Relaxed structures from a DFT study of the gas-phase insertion RhCl3 + SiH2 → Rh(SiH2Cl)Cl2

They can include metastable forms and fragments. Learned potentials proposed many of the starting structures.

A free molecule (3 Cl, 2 H, 1 Rh and 1 Si atoms, triplet), relaxed in ωB97X-D3(BJ):
7
pbc="F F F"
Rh 0.049 -1.439 0.528
Cl 2.183 -0.769 0.524
Cl -1.986 -2.279 0.603
Si 0.14 0.76 -0.26
H 0.594 1.696 0.782
H 0.85 0.847 -1.548
Cl -1.831 1.184 -0.629

A free molecule (3 Cl, 2 H, 1 Rh and 1 Si atoms, singlet), relaxed in ωB97X-D3(BJ):
7
pbc="F F F"
Rh -0.004 -1.542 0.06
Cl 1.465 -1.331 -1.544
Cl 1.127 -1.107 1.872
Si -0.396 0.651 -0.175
H 0.694 1.555 0.227
H -0.889 0.92 -1.544
Cl -1.998 0.853 1.104

An intermediate (3 Cl, 2 H, 1 Rh and 1 Si atoms, singlet), relaxed in ωB97X-D3(BJ):
7
pbc="F F F"
Rh -0.417 -1.121 0.551
Cl -1.371 0.487 1.724
Cl 1.886 -0.124 1.041
Cl -2.206 -1.783 -0.54
Si 0.609 0.489 -0.524
H 1.225 0.134 -1.821
H 0.274 1.918 -0.432
